Relaxed surfaces of GaCdAlSiAs4 (I-4)

Miller indices refer to the conventional cell with roughly a = 5.8 Å, c = 11.1 Å. A slab's termination, or an adsorbate's site, needn't be the most stable one. Unless it was free, the lattice is the bulk crystal's, which may come from another functional.

A (110) slab (3 Al, 12 As, 3 Cd, 3 Ga and 3 Si atoms), relaxed in r2SCAN with the first 8 atoms held:
24
Lattice="6.9212 0 0 -2.0867 6.5992 0 0 0 24.767" pbc="T T F"
Si 3.461 0 11.281
As 3.43 2.359 11.28
Cd -1.043 3.3 11.281
As -0.884 5.917 11.283
As 2.519 5.762 13.166
Al 0 0 13.327
Ga 2.417 3.3 13.327
As 0.1 2.46 13.487
As 3.495 2.763 7.02
As -1.262 5.738 7.022
Cd 3.141 0.225 7.572
Si 5.521 3.559 7.703
As 0.128 2.45 9.02
Al 2.459 3.297 9.191
Ga -2.078 6.572 9.203
As 2.534 5.747 9.42
As 3.632 2.556 15.344
As -1.005 5.675 15.34
Si -1.039 3.306 15.406
Cd 1.506 6.509 15.545
Ga 6.529 0.124 16.974
Al 2.17 3.641 16.96
As -0.053 2.573 17.428
As 2.468 5.805 17.964

A (100) slab (8 Al, 32 As, 8 Cd, 8 Ga and 8 Si atoms), relaxed in r2SCAN:
64
Lattice="5.7846 0 0 0 22.3331 0 0 0 25.7243" pbc="T T F"
As 4.918 7.398 7.161
As 1.048 9.105 7.198
As 4.918 18.565 7.161
As 1.048 20.271 7.198
Cd 2.051 3.707 8.344
Cd 2.051 14.874 8.344
Si 2.993 8.229 8.521
Si 2.993 19.395 8.521
Al 0.192 5.609 8.599
Al 0.192 16.775 8.599
Ga 0.269 10.622 8.94
Ga 0.269 21.789 8.94
As 1.396 1.397 9.912
As 4.398 4.149 9.898
As 4.021 9.853 9.878
As 1.396 12.564 9.912
As 4.398 15.315 9.898
As 4.021 21.02 9.878
As 1.73 6.909 9.995
As 1.73 18.076 9.995
Si 5.734 2.74 11.28
Cd 5.774 8.39 11.329
Si 5.734 13.907 11.28
Cd 5.774 19.556 11.329
Ga 3.005 5.467 11.438
Ga 3.005 16.633 11.438
Al 2.795 0.072 11.463
Al 2.795 11.239 11.463
As 4.422 1.375 12.704
As 1.335 4.144 12.664
As 4.422 12.542 12.704
As 1.335 15.311 12.664
As 4.267 6.958 12.948
As 4.267 18.125 12.948
As 1.57 9.728 12.987
As 1.57 20.894 12.987
Al 0.111 5.656 14.188
Ga 5.684 11.05 14.213
Al 0.111 16.822 14.188
Ga 5.684 22.217 14.213
Cd 2.916 2.807 14.323
Cd 2.916 13.973 14.323
Si 2.956 8.324 14.371
Si 2.956 19.49 14.371
As 1.176 1.326 15.656
As 1.509 6.981 15.74
As 1.176 12.492 15.656
As 1.509 18.147 15.74
As 4.669 4.27 15.773
As 4.291 9.732 15.754
As 4.669 15.437 15.773
As 4.291 20.898 15.754
Ga 2.636 5.039 16.711
Ga 2.636 16.205 16.711
Al 2.713 0.025 17.053
Si 5.696 2.646 17.131
Al 2.713 11.192 17.053
Si 5.696 13.812 17.131
Cd 0.854 9.291 17.307
Cd 0.854 20.457 17.307
As 3.772 1.815 18.491
As 1.857 3.522 18.454
As 3.772 12.982 18.491
As 1.857 14.688 18.454

A (102) slab (6 Al, 24 As, 6 Cd, 6 Ga and 6 Si atoms), relaxed in r2SCAN with the first 16 atoms held:
48
Lattice="5.7846 0 0 0 16.0791 0 0 0 24.6131" pbc="T T F"
As 4.224 10.004 11.241
As 4.451 13.993 11.207
Al 0 3.877 11.303
Cd 0 7.897 11.303
Ga 0 11.917 11.303
Si 0 15.937 11.303
As 4.452 1.802 11.397
As 4.226 5.789 11.366
As 1.559 3.873 13.216
As 1.332 15.962 13.25
Ga 2.892 1.796 13.311
Si 2.892 5.816 13.311
Al 2.892 9.836 13.311
Cd 2.892 13.856 13.311
As 1.56 7.761 13.406
As 1.334 11.748 13.374
As 4.486 2.098 6.863
As 3.964 14.264 6.989
As 4.255 5.879 7.224
As 4.055 9.872 7.184
Cd 5.354 12.134 7.631
Ga 5.34 16.055 7.747
Si 5.41 3.955 7.794
Al 5.385 7.978 7.861
Cd 2.995 1.915 9.153
As 1.591 8.034 9.205
Si 2.937 10.002 9.229
Al 2.96 13.978 9.195
As 1.382 4.009 9.275
Ga 2.88 5.97 9.303
As 1.565 11.932 9.346
As 1.379 15.915 9.378
As 4.269 5.845 15.239
As 4.28 1.668 15.34
As 4.444 9.821 15.272
Al 5.782 15.796 15.323
Ga 0.073 7.785 15.424
Si 0.038 11.746 15.379
As 4.499 13.725 15.396
Cd 0.104 3.765 15.462
Ga 2.516 13.766 16.747
Si 2.521 1.715 16.819
Al 2.444 5.696 16.866
Cd 2.469 9.603 17.016
As 1.169 11.876 17.424
As 1.378 15.862 17.386
As 1.054 7.484 17.634
As 1.603 3.568 17.752

A (103) slab (8 Al, 32 As, 8 Cd, 8 Ga and 8 Si atoms), relaxed in r2SCAN with the first 22 atoms held:
64
Lattice="10.7157 0 0 3.1226 11.1397 0 0 0 26.9006" pbc="T T F"
As 6.472 2.808 11.537
As 8.033 8.378 11.537
Cd 8.053 0.746 11.885
Cd 9.615 6.316 11.885
As 10.476 1.688 12.235
As 12.037 7.257 12.235
Ga 2.696 5.252 12.668
Ga 4.257 10.822 12.668
As 3.473 0.412 12.978
As 5.034 5.981 12.978
Si 6.492 4.188 13.45
Si 8.053 9.758 13.45
As 8.671 4.96 13.922
As 10.232 10.53 13.922
Al 10.289 3.123 14.233
Al 11.85 8.693 14.233
As 1.788 4.121 14.667
As 3.349 9.691 14.667
Cd 3.369 2.059 15.015
Cd 4.931 7.629 15.015
As 5.792 3.001 15.365
As 7.353 8.57 15.365
As 7.322 2.583 7.56
As 8.294 7.567 7.846
Si 5.09 2.458 8.082
As 11.063 1.739 8.2
As 1.996 7.092 8.205
Al 8.806 0.912 8.547
Cd 3.664 4.942 8.602
Al 10.371 6.432 8.581
As 6.364 6.25 8.917
As 4.418 0.422 9.035
Cd 4.957 10.973 9.056
Ga 8.831 9.409 9.458
Ga 7.35 4.104 9.57
As 11.201 10.124 9.802
As 9.718 4.581 9.937
Si 12.746 8.325 10.226
Si 11.206 2.815 10.288
As 2.655 3.668 10.768
As 4.199 9.169 10.757
Al 4.238 1.814 11.121
Al 5.868 7.346 11.068
Ga 7.226 0.996 15.767
Ga 8.643 6.554 15.821
As 10.994 7.295 16.137
As 9.554 1.739 16.164
Si 1.637 5.423 16.643
Si 3.417 11.035 16.635
As 3.851 6.182 16.979
As 2.53 0.592 17.069
Al 5.639 4.559 17.333
Al 7.275 9.861 17.438
As 7.641 5.857 17.94
Cd 11.411 9.199 17.876
As 9.47 11.028 17.866
Cd 9.185 3.401 18.272
Ga 4.446 8.089 18.309
Ga 2.664 2.609 18.385
As 11.707 4.368 18.665
As 2.989 10.001 18.721
Si 6.7 2.013 18.791
As 6.763 7.974 19.041
As 4.85 3.264 19.325

A (121) slab (5 Al, 20 As, 5 Cd, 5 Ga and 5 Si atoms), relaxed in r2SCAN with the first 14 atoms held:
40
Lattice="6.9212 0 0 0.3306 10.7106 0 0 0 26.5227" pbc="T T F"
Ga 2.417 4.612 11.142
As 3.632 9.072 11.511
Si 1.374 8.442 11.772
As 2.316 2.397 12.23
Al 6.921 1.562 12.402
As 1.404 6.262 12.674
Cd 5.878 5.393 13.032
As 7.152 9.938 13.194
Ga 4.835 9.223 13.662
As 5.719 2.973 14.031
Si 3.461 2.343 14.292
As 4.733 7.009 14.751
Al 2.417 6.174 14.922
As 3.491 0.163 15.194
As 4.611 4.333 7.263
As 4.276 6.849 7.385
As 2.415 0.664 7.805
Al 2.607 3.06 8.017
Cd 1.898 7.07 8.324
Ga 0.433 0.264 9.033
As 1.085 4.617 9.033
Si 5.775 3.915 9.297
As 7.166 8.595 9.661
Al 4.802 7.542 9.753
As 5.794 1.707 10.18
Cd 3.319 0.738 10.366
As 4.719 5.335 10.805
Cd 1.337 10.035 15.526
As 2.301 3.847 15.715
Ga 6.852 3.317 16.218
As 1.114 7.536 16.485
Si 5.753 6.904 16.878
As 6.771 1.049 17.267
Al 4.889 10.704 17.488
Cd 3.767 3.618 17.872
As 6.058 4.843 17.957
Ga 2.541 8.619 18.067
Si 1.624 0.252 18.462
As 4.9 8.435 18.47
As 3.415 1.382 19.213
